Relaxed structures: Cmcm Zr3AlN(010) on Fm-3m TaN(100)

3 cells of Zr3AlN(010) on 9 of TaN(100), with [10-1] along [011]; the film is strained by −0.3% and −4.0% in the plane and +2.2% along its normal. The learned potential PET-MAD placed the film on the substrate, for up to three pairs of terminations. DFT then relaxed up to 6 Å on each side of the interface, with the rest of the substrate held and the rest of the film rigid, and the same atoms of each slab alone.

The interface (12 Al, 66 N, 54 Ta and 36 Zr atoms), relaxed in r2SCAN+rVV10:
168
Lattice="-9.3095 0 0 -3.1032 -9.3095 0 0 0 38.4" pbc="T T F"
N -9.587 -6.307 7.185
N -6.484 -6.307 7.185
N -3.381 -6.307 7.185
N -9.587 -3.204 7.185
N -6.484 -3.204 7.185
N -3.381 -3.204 7.185
N -6.484 -0.101 7.185
N -3.381 -0.101 7.185
N -0.277 -0.101 7.185
Ta -11.14 -7.862 7.546
Ta -8.037 -7.862 7.546
Ta -4.934 -7.862 7.546
Ta -8.037 -4.759 7.546
Ta -4.934 -4.759 7.546
Ta -1.831 -4.759 7.546
Ta -8.037 -1.655 7.546
Ta -4.934 -1.655 7.546
Ta -1.831 -1.655 7.546
Ta -9.547 -6.285 9.472
Ta -6.444 -6.285 9.472
Ta -3.341 -6.285 9.472
Ta -9.547 -3.182 9.472
Ta -6.444 -3.182 9.472
Ta -3.341 -3.182 9.472
Ta -6.444 -0.079 9.472
Ta -3.341 -0.079 9.472
Ta -0.238 -0.079 9.472
N -11.098 -7.833 9.723
N -7.995 -7.833 9.723
N -4.892 -7.833 9.723
N -7.995 -4.73 9.723
N -4.892 -4.73 9.723
N -1.789 -4.73 9.723
N -7.995 -1.627 9.723
N -4.892 -1.627 9.723
N -1.789 -1.627 9.723
N -9.61 -6.299 11.726
N -6.507 -6.299 11.726
N -3.404 -6.299 11.726
N -9.61 -3.196 11.726
N -6.507 -3.196 11.726
N -3.404 -3.196 11.726
N -6.507 -0.093 11.726
N -3.404 -0.093 11.726
N -0.301 -0.093 11.726
Ta -11.154 -7.848 11.938
Ta -8.05 -7.848 11.938
Ta -4.947 -7.848 11.938
Ta -8.05 -4.745 11.938
Ta -4.947 -4.745 11.938
Ta -1.844 -4.745 11.938
Ta -8.05 -1.641 11.938
Ta -4.947 -1.641 11.938
Ta -1.844 -1.641 11.938
Ta -9.446 -9.265 13.915
Ta -9.43 -6.255 13.949
Ta -3.295 -6.325 13.919
Ta -9.481 -3.122 13.884
Ta -3.234 -3.003 13.944
Ta -3.244 -9.276 13.952
Ta -6.356 -6.119 13.956
Ta -6.379 -3.267 13.954
Ta -3.286 -0.164 13.954
N -1.751 -4.7 14.117
N -7.886 -1.572 14.126
N -10.985 -7.752 14.222
N -7.829 -7.769 14.184
N -4.921 -7.816 14.169
N -7.981 -4.683 14.225
N -4.7 -4.645 14.162
N -4.927 -1.623 14.165
N -1.627 -1.53 14.219
N -9.496 -3.143 15.979
N -3.251 -6.249 16.119
N -6.412 -0.025 16.114
N -6.482 -6.12 16.233
N -6.333 -3.206 16.172
N -3.333 -3.069 16.166
N -3.192 -0.15 16.235
N -9.443 -6.257 16.258
N -0.219 -0.01 16.265
Ta -11.054 -7.804 16.417
Ta -7.856 -7.819 16.406
Ta -4.927 -7.762 16.406
Ta -4.768 -4.772 16.359
Ta -1.689 -4.668 16.406
Ta -7.994 -1.621 16.391
Ta -4.916 -1.507 16.374
Ta -8.069 -4.586 16.537
Ta -1.611 -1.688 16.521
Ta -9.438 -9.027 18.321
Ta -3.321 -6.553 18.322
Ta -3.131 -3.439 18.323
Ta -6.55 -2.812 18.328
Ta -6.586 -9.283 18.476
Ta -6.168 -6.296 18.477
N -4.749 -8.158 18.555
N -7.996 -7.432 18.561
Ta -9.668 -5.968 18.579
N -4.748 -4.734 18.57
N -7.709 -4.639 18.622
N -1.942 -1.628 18.62
N -4.91 -1.534 18.582
Ta -9.282 -0.339 18.594
N -11.041 -7.804 18.736
Ta -9.5 -3.151 18.925
N -1.948 -4.125 19.841
N -7.774 -2.103 19.82
Zr -3.845 -5.107 20.74
Zr -5.821 -1.159 20.742
Zr -4.779 -8.262 20.775
Zr -7.982 -7.316 20.779
Zr -7.192 -4.16 20.799
Zr -2.488 -2.089 20.798
Zr -11.037 -7.784 21.132
Zr -10.088 -4.663 21.62
Zr -8.901 -1.598 21.628
N -8.982 -8.611 22.225
N -3.792 -6.96 22.224
N -7.992 -5.538 22.29
N -1.679 -0.72 22.297
N -2.782 -3.841 22.365
N -6.894 -2.421 22.354
Zr -5.894 -6.22 22.866
Zr -4.838 -3.131 22.87
Zr -3.777 -0.038 22.871
Zr -3.859 -8.653 23.709
Zr -8.916 -6.913 23.707
Zr -2.87 -5.626 23.683
Zr -6.802 -0.634 23.682
Zr -7.829 -3.789 23.778
Zr -1.845 -2.47 23.779
Al -6.386 -7.783 25.141
Al -5.345 -4.69 25.158
Al -4.327 -1.571 25.159
Al -11.041 -7.784 25.329
Al -10.023 -4.704 25.295
Al -8.957 -1.556 25.294
Zr -8.613 -8.694 26.662
Zr -4.162 -6.875 26.664
Zr -7.578 -5.591 26.662
Zr -3.128 -3.772 26.664
Zr -6.544 -2.488 26.662
Zr -2.094 -0.669 26.664
Zr -10.522 -6.234 27.605
Zr -9.487 -3.131 27.605
Zr -8.453 -0.028 27.605
N -4.316 -8.57 28.158
N -8.458 -7.001 28.157
N -3.281 -5.467 28.158
N -7.424 -3.898 28.157
N -2.247 -2.364 28.158
N -6.39 -0.794 28.157
Zr -6.388 -7.783 28.668
Zr -5.353 -4.68 28.668
Zr -4.319 -1.576 28.668
Zr -9.366 -8.401 29.632
Zr -3.406 -7.168 29.632
Zr -8.332 -5.298 29.632
Zr -2.371 -4.065 29.632
Zr -7.298 -2.195 29.632
Zr -1.337 -0.962 29.632
Al -5.872 -6.234 30.957
Al -4.838 -3.131 30.957
Al -3.803 -0.028 30.957
Al -10.526 -6.231 31.193
Al -9.492 -3.128 31.193
Al -8.457 -0.025 31.193

The strained slab of Cmcm Zr3AlN(010) alone (12 Al, 12 N and 36 Zr atoms), relaxed in r2SCAN+rVV10:
60
Lattice="-9.3095 0 0 -3.1032 -9.3095 0 0 0 24" pbc="T T F"
Zr -4.764 -8.451 6.837
Zr -7.849 -7.262 6.837
Zr -3.729 -5.348 6.837
Zr -6.815 -4.159 6.837
Zr -2.695 -2.245 6.837
Zr -5.78 -1.056 6.837
Zr -10.961 -7.856 7.647
Zr -9.926 -4.753 7.647
Zr -8.892 -1.65 7.647
N -8.867 -8.628 8.218
N -3.746 -7.085 8.219
N -7.832 -5.525 8.218
N -2.711 -3.981 8.219
N -6.798 -2.422 8.218
N -1.677 -0.878 8.219
Zr -5.789 -6.305 8.865
Zr -4.755 -3.202 8.865
Zr -3.72 -0.098 8.865
Zr -3.845 -8.786 9.704
Zr -8.767 -6.927 9.704
Zr -2.81 -5.683 9.704
Zr -7.733 -3.824 9.704
Zr -1.776 -2.58 9.704
Zr -6.698 -0.721 9.704
Al -6.305 -7.857 11.145
Al -5.271 -4.753 11.145
Al -4.236 -1.65 11.145
Al -10.96 -7.857 11.237
Al -9.926 -4.753 11.237
Al -8.892 -1.65 11.237
Zr -8.531 -8.766 12.619
Zr -4.08 -6.947 12.621
Zr -7.496 -5.663 12.619
Zr -3.046 -3.844 12.621
Zr -6.462 -2.56 12.619
Zr -2.012 -0.741 12.621
Zr -10.44 -6.306 13.562
Zr -9.405 -3.203 13.562
Zr -8.371 -0.1 13.562
N -4.234 -8.642 14.115
N -8.377 -7.073 14.114
N -3.199 -5.539 14.115
N -7.342 -3.97 14.114
N -2.165 -2.436 14.115
N -6.308 -0.867 14.114
Zr -6.306 -7.855 14.625
Zr -5.271 -4.752 14.625
Zr -4.237 -1.649 14.625
Zr -9.285 -8.473 15.589
Zr -3.324 -7.241 15.589
Zr -8.25 -5.37 15.589
Zr -2.29 -4.137 15.589
Zr -7.216 -2.267 15.589
Zr -1.255 -1.034 15.589
Al -5.79 -6.306 16.914
Al -4.756 -3.203 16.914
Al -3.722 -0.1 16.914
Al -10.444 -6.304 17.15
Al -9.41 -3.2 17.15
Al -8.376 -0.097 17.15

The interface (12 Al, 66 N, 54 Ta and 36 Zr atoms), relaxed in r2SCAN+rVV10:
168
Lattice="-9.3095 0 0 -3.1032 -9.3095 0 0 0 38.4" pbc="T T F"
N -9.587 -6.307 6.96
N -6.484 -6.307 6.96
N -3.381 -6.307 6.96
N -9.587 -3.204 6.96
N -6.484 -3.204 6.96
N -3.381 -3.204 6.96
N -6.484 -0.101 6.96
N -3.381 -0.101 6.96
N -0.277 -0.101 6.96
Ta -11.14 -7.862 7.321
Ta -8.037 -7.862 7.321
Ta -4.934 -7.862 7.321
Ta -8.037 -4.759 7.321
Ta -4.934 -4.759 7.321
Ta -1.831 -4.759 7.321
Ta -8.037 -1.655 7.321
Ta -4.934 -1.655 7.321
Ta -1.831 -1.655 7.321
Ta -9.547 -6.285 9.246
Ta -6.444 -6.285 9.246
Ta -3.341 -6.285 9.246
Ta -9.547 -3.182 9.246
Ta -6.444 -3.182 9.246
Ta -3.341 -3.182 9.246
Ta -6.444 -0.079 9.246
Ta -3.341 -0.079 9.246
Ta -0.238 -0.079 9.246
N -11.098 -7.833 9.498
N -7.995 -7.833 9.498
N -4.892 -7.833 9.498
N -7.995 -4.73 9.498
N -4.892 -4.73 9.498
N -1.789 -4.73 9.498
N -7.995 -1.627 9.498
N -4.892 -1.627 9.498
N -1.789 -1.627 9.498
N -9.61 -6.299 11.501
N -6.507 -6.299 11.501
N -3.404 -6.299 11.501
N -9.61 -3.196 11.501
N -6.507 -3.196 11.501
N -3.404 -3.196 11.501
N -6.507 -0.093 11.501
N -3.404 -0.093 11.501
N -0.301 -0.093 11.501
Ta -11.154 -7.848 11.712
Ta -8.05 -7.848 11.712
Ta -4.947 -7.848 11.712
Ta -8.05 -4.745 11.712
Ta -4.947 -4.745 11.712
Ta -1.844 -4.745 11.712
Ta -8.05 -1.641 11.712
Ta -4.947 -1.641 11.712
Ta -1.844 -1.641 11.712
Ta -3.304 -9.232 13.733
Ta -3.383 -6.44 13.724
Ta -6.487 -6.215 13.721
Ta -9.433 -6.109 13.724
Ta -9.599 -3.236 13.694
Ta -3.311 -3.114 13.713
Ta -6.34 -3.03 13.708
Ta -6.339 -0.12 13.708
Ta -3.308 -0.077 13.717
N -10.906 -7.769 13.825
N -1.9 -4.796 13.877
N -4.848 -4.713 13.905
N -8.035 -1.594 13.877
N -7.993 -7.798 13.968
N -5.008 -7.814 14.016
N -7.875 -4.548 13.969
N -1.722 -1.564 13.957
N -4.793 -1.59 14.121
Ta -11.215 -7.799 15.937
N -9.573 -6.282 15.888
N -6.451 -6.228 15.936
N -3.287 -6.177 15.926
N -9.54 -3.092 15.889
N -6.496 -0.07 15.948
N -0.223 -0.082 15.909
N -3.318 -0.039 15.922
N -6.406 -3.166 16.024
Ta -4.871 -4.768 16.134
Ta -1.666 -4.611 16.063
N -3.326 -3.177 16.08
Ta -7.988 -1.706 16.102
Ta -7.963 -7.823 16.221
Ta -7.997 -4.708 16.188
Ta -1.852 -1.561 16.204
Ta -4.894 -7.777 16.27
Ta -4.881 -1.573 16.36
N -11.094 -7.798 18.027
Ta -9.273 -6.221 18.067
N -1.778 -4.806 18.087
Ta -9.498 -3.194 18.128
N -8.014 -1.439 18.123
Ta -0.491 -0.1 18.095
Ta -9.373 -9.111 18.154
Ta -3.466 -6.411 18.168
N -4.886 -4.749 18.289
N -7.747 -4.681 18.366
Ta -6.258 -3.128 18.369
Ta -3.49 -3.037 18.359
N -1.915 -1.639 18.44
N -5.012 -7.903 18.614
N -7.759 -7.635 18.6
N -4.963 -1.433 18.695
Ta -6.182 -6.218 19.147
Ta -3.49 -0.015 19.114
Al -11.052 -7.788 19.996
Al -10.368 -4.967 20.05
Al -8.543 -1.32 20.064
Zr -8.539 -7.173 20.932
Zr -7.843 -3.962 20.88
Zr -1.802 -2.383 20.905
Zr -6.048 -0.989 20.901
Zr -4.234 -8.495 20.961
Zr -3.365 -5.508 21.111
Zr -4.847 -3.237 22.097
Zr -5.934 -6.238 22.164
Zr -3.707 -0.118 22.159
N -6.875 -2.484 22.527
N -8.925 -8.673 22.562
N -3.845 -7.054 22.635
N -7.998 -5.554 22.561
N -2.785 -3.889 22.566
N -1.654 -0.827 22.563
Zr -11.022 -7.862 22.994
Zr -10.043 -4.75 23.021
Zr -8.899 -1.634 23.019
Zr -7.102 -4.114 24.04
Zr -2.555 -2.277 24.032
Zr -6.034 -1.024 24.034
Zr -4.612 -8.488 24.077
Zr -8.134 -7.217 24.057
Zr -3.611 -5.367 24.091
Al -10.512 -6.3 25.396
Al -9.478 -3.197 25.396
Al -8.444 -0.094 25.396
Al -5.858 -6.298 25.534
Al -4.824 -3.195 25.534
Al -3.789 -0.092 25.534
Zr -9.328 -8.488 26.92
Zr -3.427 -7.216 26.92
Zr -8.294 -5.385 26.92
Zr -2.392 -4.113 26.92
Zr -7.259 -2.281 26.92
Zr -1.358 -1.01 26.92
Zr -6.376 -7.853 27.841
Zr -5.341 -4.75 27.841
Zr -4.307 -1.647 27.841
N -4.319 -8.623 28.402
N -8.439 -7.082 28.402
N -3.285 -5.52 28.402
N -7.404 -3.978 28.402
N -2.25 -2.417 28.402
N -6.37 -0.875 28.402
Zr -10.516 -6.299 28.891
Zr -9.482 -3.196 28.891
Zr -8.447 -0.093 28.891
Zr -8.547 -8.796 29.86
Zr -4.21 -6.907 29.861
Zr -7.512 -5.693 29.86
Zr -3.176 -3.804 29.861
Zr -6.478 -2.59 29.86
Zr -2.141 -0.701 29.861
Al -6.38 -7.849 31.488
Al -5.345 -4.746 31.488
Al -4.311 -1.643 31.488

The strained slab of Cmcm Zr3AlN(010) alone (12 Al, 12 N and 36 Zr atoms), relaxed in r2SCAN+rVV10:
60
Lattice="-9.3095 0 0 -3.1032 -9.3095 0 0 0 25.6" pbc="T T F"
Al -11.111 -7.853 6.795
Al -10.076 -4.75 6.795
Al -9.042 -1.647 6.795
Zr -3.966 -8.796 8.406
Zr -8.946 -6.911 8.406
Zr -2.931 -5.692 8.406
Zr -7.912 -3.808 8.406
Zr -1.897 -2.589 8.406
Zr -6.877 -0.704 8.406
Zr -5.939 -6.301 9.368
Zr -4.904 -3.198 9.368
Zr -3.87 -0.095 9.368
N -9.038 -8.624 9.853
N -3.874 -7.082 9.852
N -8.004 -5.521 9.853
N -2.84 -3.978 9.852
N -6.969 -2.418 9.853
N -1.805 -0.875 9.852
Zr -11.111 -7.853 10.409
Zr -10.076 -4.75 10.409
Zr -9.042 -1.647 10.409
Zr -4.763 -8.486 11.363
Zr -8.148 -7.221 11.364
Zr -3.729 -5.383 11.363
Zr -7.114 -4.117 11.364
Zr -2.694 -2.279 11.363
Zr -6.079 -1.014 11.364
Al -10.592 -6.302 12.728
Al -9.558 -3.199 12.728
Al -8.524 -0.096 12.728
Al -5.938 -6.3 12.867
Al -4.903 -3.197 12.867
Al -3.869 -0.094 12.867
Zr -9.408 -8.49 14.252
Zr -3.507 -7.218 14.253
Zr -8.373 -5.386 14.252
Zr -2.472 -4.115 14.253
Zr -7.339 -2.283 14.252
Zr -1.438 -1.012 14.253
Zr -6.455 -7.855 15.173
Zr -5.421 -4.752 15.173
Zr -4.387 -1.649 15.173
N -4.399 -8.625 15.735
N -8.518 -7.084 15.735
N -3.364 -5.522 15.735
N -7.484 -3.98 15.735
N -2.33 -2.419 15.735
N -6.45 -0.877 15.735
Zr -10.596 -6.301 16.223
Zr -9.561 -3.198 16.223
Zr -8.527 -0.095 16.223
Zr -8.627 -8.798 17.192
Zr -4.29 -6.909 17.193
Zr -7.592 -5.695 17.192
Zr -3.256 -3.806 17.193
Zr -6.558 -2.591 17.192
Zr -2.221 -0.703 17.193
Al -6.46 -7.851 18.821
Al -5.425 -4.748 18.821
Al -4.391 -1.645 18.821

The interface (12 Al, 66 N, 54 Ta and 36 Zr atoms), relaxed in r2SCAN+rVV10:
168
Lattice="-9.3095 0 0 -3.1032 -9.3095 0 0 0 38.4" pbc="T T F"
N -9.587 -6.307 7.532
N -6.484 -6.307 7.532
N -3.381 -6.307 7.532
N -9.587 -3.204 7.532
N -6.484 -3.204 7.532
N -3.381 -3.204 7.532
N -6.484 -0.101 7.532
N -3.381 -0.101 7.532
N -0.277 -0.101 7.532
Ta -11.14 -7.862 7.893
Ta -8.037 -7.862 7.893
Ta -4.934 -7.862 7.893
Ta -8.037 -4.759 7.893
Ta -4.934 -4.759 7.893
Ta -1.831 -4.759 7.893
Ta -8.037 -1.655 7.893
Ta -4.934 -1.655 7.893
Ta -1.831 -1.655 7.893
Ta -9.547 -6.285 9.819
Ta -6.444 -6.285 9.819
Ta -3.341 -6.285 9.819
Ta -9.547 -3.182 9.819
Ta -6.444 -3.182 9.819
Ta -3.341 -3.182 9.819
Ta -6.444 -0.079 9.819
Ta -3.341 -0.079 9.819
Ta -0.238 -0.079 9.819
N -11.098 -7.833 10.07
N -7.995 -7.833 10.07
N -4.892 -7.833 10.07
N -7.995 -4.73 10.07
N -4.892 -4.73 10.07
N -1.789 -4.73 10.07
N -7.995 -1.627 10.07
N -4.892 -1.627 10.07
N -1.789 -1.627 10.07
N -9.61 -6.299 12.073
N -6.507 -6.299 12.073
N -3.404 -6.299 12.073
N -9.61 -3.196 12.073
N -6.507 -3.196 12.073
N -3.404 -3.196 12.073
N -6.507 -0.093 12.073
N -3.404 -0.093 12.073
N -0.301 -0.093 12.073
Ta -11.154 -7.848 12.284
Ta -8.05 -7.848 12.284
Ta -4.947 -7.848 12.284
Ta -8.05 -4.745 12.284
Ta -4.947 -4.745 12.284
Ta -1.844 -4.745 12.284
Ta -8.05 -1.641 12.284
Ta -4.947 -1.641 12.284
Ta -1.844 -1.641 12.284
Ta -3.201 -9.222 14.281
Ta -3.388 -6.33 14.281
Ta -9.373 -6.221 14.288
Ta -6.358 -6.215 14.305
Ta -6.449 -3.227 14.26
Ta -9.582 -3.106 14.288
Ta -3.195 -3.087 14.292
Ta -3.408 -0.173 14.293
Ta -6.369 -0.035 14.272
N -4.963 -7.895 14.498
N -10.938 -7.7 14.455
N -1.758 -4.781 14.461
N -4.779 -4.636 14.466
N -4.929 -1.704 14.536
N -7.95 -1.587 14.531
N -1.667 -1.459 14.494
N -7.896 -7.8 14.555
N -7.972 -4.652 14.55
N -3.2 -9.277 16.479
N -3.472 -6.316 16.475
N -6.439 -3.199 16.533
N -3.176 -3.107 16.495
N -3.423 -0.163 16.536
Ta -11.088 -7.658 16.61
N -9.445 -6.239 16.553
N -6.398 -6.238 16.591
N -9.582 -3.168 16.554
N -6.409 -0.058 16.561
Ta -4.952 -7.962 16.722
Ta -1.821 -4.815 16.676
Ta -4.807 -4.652 16.684
Ta -1.693 -1.47 16.703
Ta -7.935 -7.828 16.828
Ta -7.991 -4.668 16.808
Ta -4.868 -1.759 16.777
Ta -7.979 -1.639 16.773
Ta -9.611 -9.224 18.735
N -11.023 -7.699 18.727
Ta -3.247 -6.178 18.714
Ta -3.469 -3.275 18.718
Ta -0.129 -0.203 18.706
Ta -6.433 -9.187 18.849
N -4.652 -7.848 18.841
N -5.04 -4.762 18.794
N -1.643 -4.627 18.751
Ta -6.524 -3.08 18.795
N -1.861 -1.627 18.792
Ta -6.37 -6.442 18.855
N -7.98 -4.808 18.913
Ta -9.405 -3.083 18.913
N -4.886 -1.555 18.919
N -8.193 -7.617 18.966
N -7.892 -1.529 19.08
Ta -9.656 -6.08 19.573
Al -1.721 -1.682 20.736
Al -3.975 -8.026 20.783
Al -2.476 -4.704 20.814
Al -5.381 -1.459 20.838
Al -8.213 -7.997 20.919
Al -7.486 -4.717 20.866
Zr -10.81 -7.02 22.136
Zr -8.615 -0.859 22.077
Zr -4.854 -5.736 22.17
Zr -5.999 -8.92 22.321
Zr -9.717 -3.88 22.288
Zr -3.623 -2.74 22.446
Zr -6.714 -3.228 23.102
Zr -7.82 -6.355 23.154
Zr -5.743 -0.203 23.289
N -10.932 -8.739 23.665
N -5.763 -7.139 23.697
N -9.892 -5.636 23.692
N -4.704 -4.093 23.747
N -8.801 -2.475 23.685
N -3.656 -0.993 23.853
Zr -3.676 -7.953 24.205
Zr -2.619 -4.881 24.305
Zr -1.553 -1.714 24.313
Zr -6.593 -8.568 25.247
Zr -10.052 -7.306 25.185
Zr -5.585 -5.475 25.183
Zr -8.971 -4.207 25.191
Zr -7.968 -1.095 25.177
Zr -4.555 -2.39 25.27
Al -3.151 -6.394 26.613
Al -2.117 -3.291 26.613
Al -1.083 -0.187 26.613
Al -7.806 -6.392 26.657
Al -6.771 -3.289 26.657
Al -5.737 -0.186 26.657
Zr -11.294 -8.567 28.143
Zr -5.357 -7.325 28.142
Zr -10.26 -5.464 28.143
Zr -4.323 -4.221 28.142
Zr -9.226 -2.361 28.143
Zr -3.288 -1.118 28.142
Zr -8.325 -7.945 28.916
Zr -7.29 -4.842 28.916
Zr -6.256 -1.739 28.916
N -6.306 -8.72 29.628
N -10.349 -7.17 29.629
N -5.271 -5.617 29.628
N -9.315 -4.067 29.629
N -4.237 -2.513 29.628
N -8.281 -0.964 29.629
Zr -3.156 -6.393 30.178
Zr -2.121 -3.289 30.178
Zr -1.087 -0.186 30.178
Zr -10.345 -8.915 31.005
Zr -6.309 -6.969 31.003
Zr -9.311 -5.812 31.005
Zr -5.275 -3.866 31.003
Zr -8.276 -2.709 31.005
Zr -4.241 -0.763 31.003

The strained slab of Cmcm Zr3AlN(010) alone (12 Al, 12 N and 36 Zr atoms), relaxed in r2SCAN+rVV10:
60
Lattice="-9.3095 0 0 -3.1032 -9.3095 0 0 0 24" pbc="T T F"
Al -3.566 -7.862 6.857
Al -2.533 -4.761 6.858
Al -1.498 -1.657 6.857
Al -8.217 -7.856 7.14
Al -7.189 -4.763 7.141
Al -6.156 -1.662 7.14
Zr -5.758 -8.799 8.39
Zr -10.682 -6.927 8.39
Zr -4.726 -5.695 8.389
Zr -9.649 -3.825 8.39
Zr -3.691 -2.593 8.389
Zr -8.616 -0.721 8.39
Zr -7.704 -6.311 9.398
Zr -6.671 -3.21 9.395
Zr -5.635 -0.105 9.391
N -10.814 -8.632 9.861
N -5.628 -7.094 9.862
N -9.78 -5.528 9.863
N -4.594 -3.991 9.862
N -8.746 -2.425 9.862
N -3.56 -0.888 9.861
Zr -3.567 -7.863 10.432
Zr -2.533 -4.76 10.431
Zr -1.498 -1.657 10.432
Zr -6.499 -8.503 11.371
Zr -9.944 -7.223 11.372
Zr -5.463 -5.4 11.372
Zr -8.91 -4.119 11.373
Zr -4.43 -2.296 11.371
Zr -7.875 -1.016 11.371
Al -7.703 -6.31 12.807
Al -3.049 -6.311 12.763
Al -6.669 -3.207 12.807
Al -2.014 -3.208 12.763
Al -5.634 -0.104 12.807
Al -0.98 -0.105 12.763
Zr -11.192 -8.485 14.293
Zr -5.254 -7.242 14.292
Zr -10.157 -5.382 14.293
Zr -4.22 -4.139 14.292
Zr -9.123 -2.278 14.293
Zr -3.186 -1.036 14.292
Zr -8.222 -7.863 15.066
Zr -7.187 -4.76 15.066
Zr -6.153 -1.657 15.066
N -6.203 -8.638 15.778
N -10.247 -7.088 15.779
N -5.168 -5.534 15.778
N -9.212 -3.985 15.779
N -4.134 -2.431 15.778
N -8.178 -0.882 15.779
Zr -3.053 -6.311 16.328
Zr -2.019 -3.207 16.328
Zr -0.984 -0.104 16.328
Zr -10.242 -8.833 17.155
Zr -6.207 -6.887 17.153
Zr -9.208 -5.73 17.155
Zr -5.172 -3.784 17.153
Zr -8.174 -2.627 17.155
Zr -4.138 -0.681 17.153
